Relaxed structures from a DFT study of these cases:
- interstitial Ar in Al3Sc (Pm-3m); Ar takes a site of Al and pushes that atom out
- a neutral Al vacancy in Al3Sc (Pm-3m)
- Ar trapped at a vacancy of Al in Al3Sc (Pm-3m)
- a neutral Sc vacancy in Al3Sc (Pm-3m)
- Ar trapped at a vacancy of Sc in Al3Sc (Pm-3m)
- Ar migration by the interstitial mechanism in Al3Sc (Pm-3m); at rest Ar takes a site of Al and pushes that atom out

They can include metastable forms, forms that only their symmetry keeps from distorting, and reference structures, such as a clean host or a free molecule. Many lattices were held, and may come from another functional. Learned potentials proposed many of the starting structures, and made any amorphous part.

A perfect crystal (Al3Sc), loosely relaxed in r2SCAN+rVV10 with the lattice free:
{"group": "Pm-3m", "cell": {"a": 4.08}, "sites": [["Al", "3c", 0, 0.5, 0.5], ["Sc", "1a", 0, 0, 0]]}

A perfect crystal (Sc), loosely relaxed in r2SCAN+rVV10 with the lattice free:
{"group": "P6_3/mmc", "cell": {"a": 3.324, "c": 5.18}, "sites": [["Sc", "2c", "1/3", "2/3", 0.25]]}

A supercell (81 Al, 1 Ar and 27 Sc atoms), relaxed in r2SCAN:
109
Lattice="12.2605 0 0 0 12.2605 0 0 0 12.2605" pbc="T T T"
Sc 0.08 8.166 0.079
Sc 4.006 8.166 0.08
Al 2.044 0.011 2.044
Al 6.184 0.023 2.044
Al 10.167 0.028 2.044
Al 4.265 1.947 2.044
Al 8.172 2.03 2.044
Al 12.097 1.957 2.044
Ar 2.073 3.891 2.046
Al 6.151 4.016 2.044
Al 10.196 4.015 2.043
Al 4.52 6.101 2.043
Al 8.172 6.136 2.043
Al 11.833 6.096 2.043
Al 2.044 6.713 2.045
Al 6.174 8.213 2.043
Al 10.174 8.211 2.043
Al 2.042 9.107 2.043
Al 8.176 10.228 2.044
Al 4.268 10.333 2.044
Al 12.077 10.332 2.043
Sc 0.08 8.166 4.006
Sc 4.006 8.166 4.005
Sc 4.117 0.035 4.117
Sc 12.231 0.034 4.117
Al 6.16 2.039 4.122
Al 10.189 2.04 4.12
Sc 4.141 4.076 4.141
Sc 8.174 4.084 4.098
Sc 12.206 4.076 4.141
Al 6.168 6.142 4.146
Al 10.181 6.141 4.144
Sc 8.174 8.193 4.1
Al 6.126 10.216 4.102
Al 10.221 10.216 4.102
Sc 8.175 12.252 4.106
Al 2.042 1.952 4.258
Al 2.044 10.333 4.269
Al 2.043 6.099 4.518
Al 6.143 0.002 6.142
Al 10.206 0.002 6.142
Al 8.175 2.041 6.147
Al 8.174 6.146 6.147
Al 6.115 8.185 6.115
Al 10.233 8.185 6.114
Al 4.102 10.216 6.126
Al 8.174 10.216 6.139
Al 12.246 10.216 6.126
Al 2.044 0.025 6.183
Al 4.12 2.04 6.16
Al 12.227 2.039 6.16
Al 2.043 4.016 6.152
Al 6.153 4.092 6.153
Al 10.194 4.092 6.153
Al 4.146 6.141 6.167
Al 12.202 6.142 6.167
Al 2.043 8.213 6.174
Al 2.044 2.03 8.174
Al 6.147 2.041 8.174
Al 10.201 2.041 8.174
Sc 4.097 4.084 8.174
Sc 8.174 4.106 8.174
Sc 12.25 4.085 8.174
Al 2.043 6.136 8.174
Al 6.147 6.146 8.174
Al 10.2 6.146 8.174
Sc 4.1 8.193 8.174
Sc 8.174 8.184 8.174
Sc 12.248 8.193 8.174
Al 2.044 10.228 8.174
Al 6.14 10.216 8.174
Al 10.209 10.216 8.174
Sc 8.175 12.246 8.174
Sc 4.106 12.252 8.174
Sc 12.242 12.251 8.174
Al 2.043 0.025 10.166
Al 6.143 0.002 10.206
Al 10.206 0.002 10.206
Al 4.12 2.04 10.189
Al 8.174 2.041 10.201
Al 12.227 2.039 10.188
Al 2.043 4.016 10.196
Al 6.153 4.092 10.194
Al 10.194 4.092 10.194
Al 4.145 6.141 10.181
Al 8.174 6.146 10.2
Al 12.202 6.142 10.18
Al 2.043 8.212 10.174
Al 6.115 8.185 10.233
Al 10.233 8.185 10.233
Al 4.102 10.217 10.221
Al 8.174 10.216 10.208
Al 12.246 10.217 10.221
Al 2.042 6.098 11.832
Al 2.042 1.953 12.091
Al 2.044 10.333 12.078
Sc 4.117 0.035 12.231
Sc 12.231 0.034 12.231
Al 6.16 2.039 12.226
Al 10.189 2.039 12.228
Sc 4.14 4.076 12.207
Sc 12.206 4.076 12.206
Al 6.167 6.141 12.201
Al 10.181 6.141 12.203
Sc 8.174 8.193 12.248
Al 6.126 10.217 12.246
Al 10.221 10.217 12.245
Sc 8.175 12.252 12.243
Sc 8.174 4.084 12.25

A supercell (80 Al and 27 Sc atoms), relaxed in r2SCAN:
107
Lattice="12.2605 0 0 0 12.2605 0 0 0 12.2605" pbc="T T T"
Sc 8.174 0.008 0
Al 6.098 2.044 0
Al 10.25 2.044 0
Sc 4.098 4.098 0
Sc 8.174 4.079 0
Sc 12.25 4.098 0
Al 2.043 6.098 0
Al 6.133 6.134 0
Al 10.214 6.133 0
Sc 0.008 8.174 0
Sc 4.079 8.174 0
Sc 8.174 8.174 0
Al 6.133 10.214 0
Al 10.214 10.214 0
Al 2.043 10.25 0
Sc 4.098 12.25 0
Sc 12.25 12.25 0
Al 2.043 0.028 2.022
Al 6.127 0.001 2.041
Al 10.22 0.001 2.041
Al 0.028 2.044 2.022
Al 4.059 2.044 2.022
Al 8.174 2.043 2.044
Al 2.043 4.059 2.022
Al 6.127 4.086 2.041
Al 10.22 4.086 2.041
Al 0.001 6.127 2.041
Al 4.086 6.127 2.041
Al 8.174 6.129 2.044
Al 2.043 8.174 2.044
Al 6.129 8.174 2.044
Al 10.218 8.174 2.044
Al 0.001 10.221 2.041
Al 4.086 10.22 2.041
Al 8.174 10.218 2.044
Sc 0.002 0.002 4.085
Sc 4.084 0.003 4.085
Sc 8.174 0.001 4.089
Al 2.043 2.043 4.107
Al 6.122 2.043 4.071
Al 10.226 2.043 4.071
Sc 0.002 4.084 4.085
Sc 4.084 4.084 4.085
Sc 8.174 4.086 4.089
Al 2.043 6.122 4.071
Al 6.127 6.128 4.085
Al 10.22 6.128 4.085
Sc 0.001 8.174 4.089
Sc 4.085 8.174 4.089
Sc 8.174 8.174 4.087
Al 2.043 10.226 4.071
Al 6.127 10.22 4.085
Al 10.22 10.22 4.085
Al 2.043 0.001 6.13
Al 6.124 0.004 6.13
Al 10.223 0.004 6.13
Al 0.001 2.043 6.13
Al 4.085 2.044 6.13
Al 8.174 2.043 6.13
Al 2.043 4.086 6.13
Al 6.124 4.083 6.13
Al 10.223 4.083 6.13
Al 0.004 6.124 6.13
Al 4.083 6.124 6.13
Al 8.174 6.13 6.13
Al 2.043 8.174 6.13
Al 6.129 8.174 6.13
Al 10.218 8.174 6.13
Al 0.003 10.223 6.13
Al 4.083 10.223 6.13
Al 8.174 10.218 6.13
Sc 0.002 0.003 8.176
Sc 4.084 0.003 8.176
Sc 8.174 0.001 8.172
Al 2.043 2.044 8.154
Al 6.122 2.043 8.19
Al 10.226 2.043 8.19
Sc 0.002 4.084 8.176
Sc 4.084 4.084 8.176
Sc 8.174 4.086 8.172
Al 2.043 6.122 8.19
Al 6.127 6.128 8.176
Al 10.22 6.128 8.176
Sc 0.001 8.174 8.172
Sc 4.085 8.174 8.171
Sc 8.174 8.174 8.174
Al 2.043 10.226 8.19
Al 6.127 10.22 8.176
Al 10.22 10.22 8.176
Al 2.043 0.028 10.239
Al 6.127 0.001 10.22
Al 10.22 0.001 10.22
Al 0.028 2.044 10.239
Al 4.059 2.044 10.239
Al 8.174 2.043 10.217
Al 2.043 4.059 10.239
Al 6.127 4.086 10.22
Al 10.22 4.086 10.22
Al 0.001 6.127 10.22
Al 4.086 6.127 10.22
Al 8.174 6.129 10.217
Al 2.043 8.174 10.217
Al 6.129 8.174 10.217
Al 10.218 8.174 10.217
Al 0.001 10.221 10.22
Al 4.086 10.22 10.22
Al 8.174 10.218 10.217

A supercell (80 Al, 1 Ar and 27 Sc atoms), relaxed in r2SCAN:
108
Lattice="12.2605 0 0 0 12.2605 0 0 0 12.2605" pbc="T T T"
Sc 8.175 0.005 0
Ar 2.047 2.032 0.015
Al 6.105 2.043 0
Al 10.245 2.043 -0.001
Sc 4.128 4.127 0
Sc 8.175 4.081 0
Sc 12.222 4.127 0
Al 2.044 6.104 0
Al 6.146 6.145 0
Al 10.203 6.145 0
Sc 0.005 8.174 0
Sc 4.081 8.174 0
Sc 8.174 8.174 0
Al 2.044 10.244 0
Al 6.146 10.202 0
Al 10.203 10.202 0
Sc 4.128 12.22 0
Sc 12.221 12.221 0
Al 8.174 6.135 2.047
Al 6.135 8.173 2.047
Al 10.213 8.173 2.047
Al 8.174 10.212 2.047
Al 4.218 2.044 2.122
Al 8.174 2.043 2.053
Al 12.132 2.044 2.121
Al 6.148 4.105 2.052
Al 10.201 4.105 2.052
Al 2.043 4.214 2.12
Al 4.105 6.147 2.052
Al 12.243 6.147 2.052
Al 2.043 8.174 2.054
Al 4.106 10.2 2.052
Al 12.242 10.2 2.052
Al 2.044 12.128 2.123
Al 6.148 12.242 2.052
Al 10.201 12.242 2.052
Al 2.044 2.043 4.046
Al 6.146 2.043 4.101
Al 10.203 2.043 4.101
Sc 4.093 4.093 4.097
Sc 8.174 4.095 4.098
Sc 12.254 4.093 4.097
Al 2.044 6.145 4.1
Al 6.133 6.133 4.086
Al 10.215 6.133 4.086
Sc 4.096 8.173 4.098
Sc 8.174 8.174 4.087
Sc 12.252 8.174 4.098
Al 2.044 10.201 4.101
Al 6.133 10.214 4.086
Al 10.215 10.214 4.086
Sc 4.094 12.254 4.097
Sc 8.174 12.252 4.098
Sc 12.254 12.254 4.097
Al 2.044 0.011 6.13
Al 6.129 -0.001 6.13
Al 10.219 -0.001 6.13
Al 0.012 2.043 6.13
Al 4.075 2.043 6.13
Al 8.174 2.043 6.131
Al 2.044 4.075 6.13
Al 6.129 4.087 6.13
Al 10.219 4.087 6.13
Al 0 6.128 6.13
Al 4.088 6.128 6.13
Al 8.174 6.134 6.13
Al 2.044 8.173 6.131
Al 6.134 8.173 6.13
Al 10.213 8.173 6.13
Al 0 10.219 6.13
Al 4.087 10.218 6.13
Al 8.174 10.213 6.13
Al 2.044 2.043 8.211
Al 6.144 2.043 8.161
Al 10.204 2.043 8.161
Sc 4.093 4.093 8.163
Sc 8.174 4.095 8.163
Sc 12.255 4.093 8.163
Al 2.044 6.143 8.162
Al 6.133 6.132 8.174
Al 10.215 6.132 8.174
Sc 4.095 8.173 8.163
Sc 8.174 8.174 8.174
Sc 12.252 8.173 8.163
Al 2.044 10.203 8.161
Al 6.133 10.214 8.174
Al 10.215 10.214 8.174
Sc 4.093 12.254 8.163
Sc 8.174 12.252 8.163
Sc 12.255 12.254 8.163
Al 4.211 2.044 10.142
Al 12.138 2.044 10.142
Al 2.044 4.207 10.143
Al 2.044 12.135 10.14
Al 8.174 2.043 10.207
Al 6.147 4.104 10.208
Al 10.202 4.104 10.209
Al 4.104 6.146 10.209
Al 8.174 6.135 10.213
Al 12.244 6.146 10.209
Al 2.043 8.174 10.207
Al 6.135 8.173 10.213
Al 10.213 8.173 10.213
Al 4.105 10.201 10.209
Al 8.174 10.212 10.213
Al 12.243 10.201 10.209
Al 6.147 12.243 10.209
Al 10.202 12.243 10.209

A supercell (81 Al and 26 Sc atoms), relaxed in r2SCAN:
107
Lattice="12.2605 0 0 0 12.2605 0 0 0 12.2605" pbc="T T T"
Sc 4.098 0 0
Sc 8.161 -0.001 0
Al 1.99 1.99 0
Al 6.13 2.046 -0.001
Al 10.269 1.989 0.002
Sc 0 4.098 -0.001
Sc 4.088 4.088 0
Sc 8.172 4.088 0
Al 2.046 6.13 -0.001
Al 6.13 6.13 0
Al 10.215 6.13 0
Sc 0 8.162 -0.001
Sc 4.088 8.172 0
Sc 8.172 8.172 0
Al 6.13 10.214 0
Al 1.991 10.269 0.002
Al 10.269 10.27 -0.001
Al 1.99 0 1.989
Al 6.13 -0.001 2.045
Al 10.27 -0.001 1.989
Al 0.001 1.988 1.987
Al 4.077 2.032 2.032
Al 8.183 2.032 2.032
Al 2.033 4.076 2.032
Al 6.13 4.082 2.042
Al 10.227 4.077 2.032
Al -0.001 6.13 2.045
Al 4.082 6.13 2.042
Al 8.178 6.13 2.043
Al 2.032 8.183 2.032
Al 6.13 8.177 2.043
Al 10.228 8.183 2.032
Al 4.077 10.227 2.032
Al 8.183 10.227 2.032
Al -0.001 10.273 1.986
Sc 0 -0.001 4.097
Sc 4.088 -0.001 4.088
Sc 8.172 -0.001 4.088
Al 2.032 2.031 4.076
Al 6.13 2.042 4.083
Al 10.228 2.031 4.076
Sc 0 4.087 4.087
Sc 4.077 4.077 4.077
Sc 8.182 4.077 4.077
Al 2.042 6.13 4.083
Al 6.13 6.13 4.086
Al 10.217 6.13 4.082
Sc 0 8.172 4.088
Sc 4.077 8.182 4.077
Sc 8.183 8.183 4.077
Al 2.032 10.227 4.076
Al 6.13 10.217 4.083
Al 10.228 10.228 4.076
Al 2.045 -0.001 6.13
Al 6.13 -0.001 6.13
Al 10.215 -0.001 6.13
Al 0 2.045 6.13
Al 4.082 2.042 6.13
Al 8.177 2.042 6.13
Al 2.042 4.082 6.13
Al 6.13 4.086 6.13
Al 10.217 4.082 6.13
Al -0.001 6.13 6.13
Al 4.086 6.13 6.13
Al 8.174 6.13 6.13
Al 2.043 8.177 6.13
Al 6.13 8.173 6.13
Al 10.217 8.177 6.13
Al 0 10.215 6.13
Al 4.082 10.217 6.13
Al 8.178 10.217 6.13
Sc 0 -0.001 8.162
Sc 4.088 -0.001 8.173
Sc 8.172 -0.001 8.172
Al 2.032 2.031 8.184
Al 6.13 2.042 8.177
Al 10.228 2.032 8.183
Sc 0 4.087 8.173
Sc 4.077 4.077 8.183
Sc 8.182 4.077 8.183
Al 2.043 6.13 8.177
Al 6.13 6.13 8.174
Al 10.217 6.13 8.177
Sc -0.001 8.172 8.172
Sc 4.077 8.182 8.183
Sc 8.182 8.182 8.183
Al 2.032 10.228 8.183
Al 6.13 10.217 8.177
Al 10.228 10.228 8.184
Al 6.13 -0.001 10.215
Al 4.077 2.032 10.228
Al 8.183 2.033 10.228
Al 2.032 4.076 10.228
Al 6.13 4.083 10.217
Al 10.227 4.077 10.228
Al 0 6.13 10.215
Al 4.082 6.13 10.217
Al 8.178 6.13 10.217
Al 2.032 8.183 10.228
Al 6.13 8.177 10.217
Al 10.227 8.183 10.228
Al 4.077 10.228 10.228
Al 8.184 10.227 10.228
Al 1.99 0.002 10.272
Al 10.27 0.002 10.271
Al -0.001 1.988 10.272
Al 0.001 10.274 10.273

A supercell (81 Al, 1 Ar and 26 Sc atoms), relaxed in r2SCAN:
108
Lattice="12.2605 0 0 0 12.2605 0 0 0 12.2605" pbc="T T T"
Sc 4.106 -0.001 0
Sc 8.154 -0.001 0
Al 6.13 2.048 0
Al 2.065 2.064 0
Al 10.196 2.063 0
Sc 0 4.106 0
Sc 4.108 4.107 0
Sc 8.153 4.107 0
Al 2.049 6.13 0
Al 6.13 6.129 0
Al 10.212 6.13 0
Sc 0 8.154 0
Sc 4.108 8.152 0
Sc 8.153 8.152 0
Al 2.065 10.195 0
Al 6.13 10.211 0
Al 10.196 10.196 0
Ar 0.001 12.258 0.001
Al 6.13 -0.001 2.049
Al 4.091 2.04 2.04
Al 8.169 2.04 2.04
Al 2.041 4.09 2.04
Al 6.13 4.082 2.049
Al 10.22 4.09 2.04
Al 0 6.13 2.049
Al 4.083 6.129 2.049
Al 8.177 6.129 2.049
Al 2.041 8.168 2.04
Al 6.13 8.176 2.049
Al 10.22 8.168 2.04
Al 4.092 10.219 2.041
Al 8.169 10.219 2.04
Al 2.065 -0.001 2.063
Al 10.197 0 2.063
Al 0.001 2.064 2.064
Al 0 10.197 2.063
Sc 0 0 4.106
Sc 4.108 -0.001 4.107
Sc 8.153 -0.001 4.107
Al 2.041 2.04 4.091
Al 6.13 2.049 4.083
Al 10.22 2.04 4.091
Sc 0 4.107 4.107
Sc 4.087 4.086 4.086
Sc 8.174 4.086 4.086
Al 2.05 6.129 4.083
Al 6.13 6.129 4.094
Al 10.211 6.129 4.083
Sc 0 8.152 4.107
Sc 4.087 8.173 4.086
Sc 8.174 8.173 4.086
Al 2.041 10.219 4.091
Al 6.13 10.21 4.083
Al 10.22 10.219 4.091
Al 2.049 -0.001 6.13
Al 6.13 -0.001 6.13
Al 10.212 -0.001 6.13
Al 0 2.048 6.13
Al 4.083 2.049 6.13
Al 8.177 2.049 6.13
Al 2.05 4.082 6.13
Al 6.13 4.093 6.13
Al 10.211 4.082 6.13
Al 0 6.129 6.13
Al 4.094 6.129 6.13
Al 8.166 6.129 6.13
Al 2.05 8.177 6.13
Al 6.13 8.166 6.13
Al 10.211 8.177 6.13
Al 0 10.211 6.13
Al 4.083 10.21 6.13
Al 8.177 10.21 6.13
Sc 0 -0.001 8.154
Sc 4.107 -0.001 8.153
Sc 8.153 -0.001 8.153
Al 2.04 2.04 8.169
Al 6.13 2.049 8.177
Al 10.22 2.04 8.169
Sc 0 4.106 8.153
Sc 4.086 4.086 8.174
Sc 8.174 4.086 8.174
Al 2.05 6.129 8.177
Al 6.13 6.129 8.166
Al 10.211 6.129 8.177
Sc 0 8.152 8.153
Sc 4.087 8.173 8.174
Sc 8.174 8.173 8.174
Al 2.041 10.219 8.169
Al 6.13 10.21 8.177
Al 10.22 10.219 8.169
Al 2.064 0 10.197
Al 6.13 -0.001 10.211
Al 10.197 0 10.197
Al 4.091 2.04 10.22
Al 8.169 2.04 10.22
Al 0 2.063 10.197
Al 2.041 4.09 10.22
Al 6.13 4.082 10.211
Al 10.22 4.09 10.22
Al 0 6.13 10.211
Al 4.083 6.129 10.211
Al 8.177 6.129 10.211
Al 2.041 8.169 10.22
Al 6.13 8.177 10.211
Al 10.22 8.168 10.22
Al 0.001 10.196 10.196
Al 4.091 10.219 10.22
Al 8.169 10.219 10.22
